Relaxed point defects in CdAs2O6 (P-31m)

Each is one defect in a periodic cell, named by the atoms that it adds and removes. Nearby atoms may have rearranged, and its site needn't be the most stable one. Unless it was free, the lattice is the bulk crystal's, which may come from another functional.

One interstitial H atom (As16Cd8HO48, charge +1), loosely relaxed in r2SCAN+rVV10:
73
Lattice="-4.8376 -8.3789 0 -9.6751 0 0 0 0 -9.7285" pbc="T T T"
H -7.334 0.001 -9.397
O -7.821 0 -8.495
O -10.56 -6.808 -8.318
O -5.731 -6.792 -8.319
O -8.14 -5.777 -8.308
O -12.971 -5.74 -8.322
O -10.256 -4.199 -8.313
O -5.418 -4.178 -8.312
O -8.132 -2.639 -8.322
O -3.3 -2.603 -8.308
O -10.568 -1.586 -8.317
O -5.723 -1.572 -8.317
O -2.969 0 -8.301
As -7.225 -6.983 -7.267
As -12.051 -6.913 -7.289
As -9.633 -5.58 -7.287
As -4.824 -5.579 -7.304
As -9.66 -2.799 -7.304
As -4.793 -2.798 -7.287
As -7.214 -1.465 -7.288
As -2.388 -1.395 -7.266
O -6.684 0 -6.352
O -13.582 -6.844 -6.327
O -8.746 -6.807 -6.261
O -6.317 -5.761 -6.26
O -9.041 -4.177 -6.271
O -4.203 -4.201 -6.27
O -11.153 -2.616 -6.26
O -3.909 -1.569 -6.26
O -8.744 -1.532 -6.325
O -1.779 0 -6.255
O -11.148 -5.759 -6.248
O -6.308 -2.617 -6.248
Cd -4.871 0.001 -4.859
Cd -7.257 -4.194 -4.838
Cd -2.42 -4.184 -4.838
Cd -9.647 0 -4.836
O -5.759 -6.806 -3.464
O -8.199 -5.763 -3.467
O -3.36 -2.616 -3.468
O -0.923 -1.573 -3.463
O -3.046 0.001 -3.485
O -10.607 -6.832 -3.407
O -3.344 -5.776 -3.435
O -10.295 -4.192 -3.448
O -5.457 -4.186 -3.448
O -8.181 -2.604 -3.436
O -5.771 -1.547 -3.406
O -7.853 0.001 -3.389
As -7.283 -6.978 -2.467
As -2.447 -1.399 -2.467
As -12.116 -6.971 -2.381
As -9.699 -5.581 -2.421
As -4.859 -5.588 -2.426
As -9.695 -2.79 -2.426
As -4.86 -2.797 -2.421
As -7.28 -1.408 -2.381
O -8.775 -6.791 -1.415
O -3.959 -6.803 -1.38
O -11.203 -5.752 -1.38
O -6.372 -5.777 -1.419
O -9.096 -4.186 -1.403
O -4.258 -4.192 -1.404
O -6.365 -2.624 -1.38
O -1.533 -2.599 -1.42
O -8.798 -1.574 -1.379
O -3.938 -1.586 -1.414
O -1.883 0.001 -1.434
O -6.715 0.001 -1.271
Cd -7.253 -4.226 -0.01
Cd -2.416 -4.152 -0.01
Cd -4.696 0 -0.005
Cd -0.188 0 -0.041

One interstitial H atom (As16Cd8HO48, charge -1), loosely relaxed in r2SCAN+rVV10:
73
Lattice="-4.8376 -8.3789 0 -9.6751 0 0 0 0 -9.7285" pbc="T T T"
O -7.861 -8.377 -8.328
O -10.56 -6.814 -8.256
O -5.737 -6.803 -8.306
O -8.154 -5.758 -8.305
O -3.334 -5.745 -8.263
O -10.276 -4.2 -8.306
O -5.452 -4.182 -8.305
O -8.161 -2.63 -8.301
O -3.327 -2.624 -8.327
O -10.573 -1.572 -8.329
O -5.751 -1.566 -8.304
O -7.879 -0.023 -8.253
As -12.097 -6.985 -7.256
As -7.251 -6.987 -7.296
As -9.661 -5.586 -7.257
As -4.843 -5.574 -7.26
As -9.679 -2.799 -7.294
As -4.837 -2.788 -7.296
As -7.258 -1.407 -7.256
As -2.413 -1.397 -7.316
O -6.351 -5.766 -6.256
O -9.074 -4.186 -6.252
O -6.34 -2.616 -6.251
O -1.518 -2.616 -6.281
O -3.92 -1.566 -6.284
O -1.81 -0.009 -6.283
O -8.734 -6.807 -6.241
O -3.933 -6.808 -6.235
O -11.188 -5.76 -6.238
O -4.247 -4.163 -6.244
O -8.779 -1.601 -6.242
O -6.648 -0.001 -6.235
Cd -7.256 -4.191 -4.867
Cd -2.418 -4.175 -4.866
Cd -4.824 -0.009 -4.866
Cd -0.01 -0.008 -4.866
O -10.582 -6.814 -3.494
O -5.776 -6.804 -3.49
O -8.161 -5.77 -3.481
O -3.326 -5.76 -3.496
O -10.261 -4.165 -3.491
O -5.437 -4.184 -3.482
O -8.168 -2.621 -3.478
O -5.729 -1.6 -3.484
O -0.912 -1.566 -3.451
O -7.863 -0.003 -3.496
O -3.024 -0.011 -3.451
O -3.315 -2.616 -3.449
As -12.097 -6.986 -2.477
As -9.667 -5.579 -2.475
As -4.848 -5.583 -2.476
As -7.252 -1.409 -2.471
As -7.263 -6.987 -2.439
As -9.676 -2.789 -2.439
As -4.83 -2.8 -2.436
As -2.415 -1.397 -2.416
O -3.961 -6.815 -1.481
O -11.18 -5.742 -1.474
O -6.644 -0.017 -1.467
O -6.647 -8.374 -1.403
O -8.775 -6.805 -1.425
O -6.359 -5.756 -1.433
O -9.064 -4.186 -1.429
O -4.231 -4.201 -1.425
O -11.183 -2.624 -1.403
O -6.346 -2.631 -1.429
O -8.762 -1.57 -1.425
O -3.934 -1.572 -1.403
Cd -14.466 -8.354 -0.002
Cd -9.715 -8.354 -0.002
H -12.074 -6.97 -0.001
Cd -12.091 -4.238 0
Cd -7.258 -4.191 -0.003

One interstitial H atom (As16Cd8HO48, atomic moments summing to 0.6 μB), loosely relaxed in r2SCAN+rVV10:
73
Lattice="-4.8376 -8.3789 0 -9.6751 0 0 0 0 -9.7285" pbc="T T T"
O -10.568 -6.822 -8.274
O -5.735 -6.804 -8.314
O -8.161 -5.765 -8.31
O -3.322 -5.746 -8.275
O -10.275 -4.201 -8.313
O -5.441 -4.188 -8.311
O -8.162 -2.622 -8.31
O -3.329 -2.617 -8.329
O -10.58 -1.58 -8.325
O -5.753 -1.568 -8.312
O -7.877 -0.007 -8.271
O -3.015 0.001 -8.327
As -12.093 -6.983 -7.252
As -7.247 -6.987 -7.298
As -9.668 -5.588 -7.276
As -4.84 -5.583 -7.277
As -9.675 -2.8 -7.297
As -4.836 -2.787 -7.3
As -7.258 -1.403 -7.275
As -2.418 -1.399 -7.307
O -8.747 -6.805 -6.261
O -6.348 -5.765 -6.265
O -9.072 -4.191 -6.264
O -4.245 -4.177 -6.264
O -6.343 -2.616 -6.266
O -1.512 -2.616 -6.281
O -8.772 -1.592 -6.259
O -3.924 -1.571 -6.28
O -1.814 -0.007 -6.28
O -3.93 -6.8 -6.243
O -11.179 -5.764 -6.243
O -6.658 -0.006 -6.243
Cd -7.254 -4.19 -4.865
Cd -2.42 -4.174 -4.866
Cd -4.823 -0.01 -4.866
Cd -0.012 -0.008 -4.866
O -10.581 -6.802 -3.488
O -5.763 -6.804 -3.474
O -8.165 -5.765 -3.467
O -3.333 -5.764 -3.488
O -10.267 -4.176 -3.474
O -5.436 -4.188 -3.466
O -8.164 -2.617 -3.467
O -3.322 -2.615 -3.452
O -5.738 -1.588 -3.47
O -0.912 -1.571 -3.452
O -7.853 -0.006 -3.487
O -3.02 -0.005 -3.452
As -12.094 -6.983 -2.478
As -9.674 -5.581 -2.456
As -4.844 -5.588 -2.456
As -7.251 -1.403 -2.454
As -7.26 -6.983 -2.437
As -9.673 -2.789 -2.437
As -4.833 -2.795 -2.433
As -2.419 -1.396 -2.424
O -3.944 -6.821 -1.459
O -11.191 -5.743 -1.457
O -6.638 -0.005 -1.456
O -6.656 -8.375 -1.406
O -8.774 -6.801 -1.421
O -6.352 -5.76 -1.422
O -9.071 -4.188 -1.422
O -4.235 -4.2 -1.421
O -11.18 -2.615 -1.407
O -6.347 -2.621 -1.419
O -8.759 -1.57 -1.421
O -3.929 -1.577 -1.403
Cd -14.502 -8.376 -0.002
Cd -9.682 -8.374 -0.002
H -12.097 -6.984 0
Cd -12.092 -4.2 -0.002
Cd -7.258 -4.192 -0.001
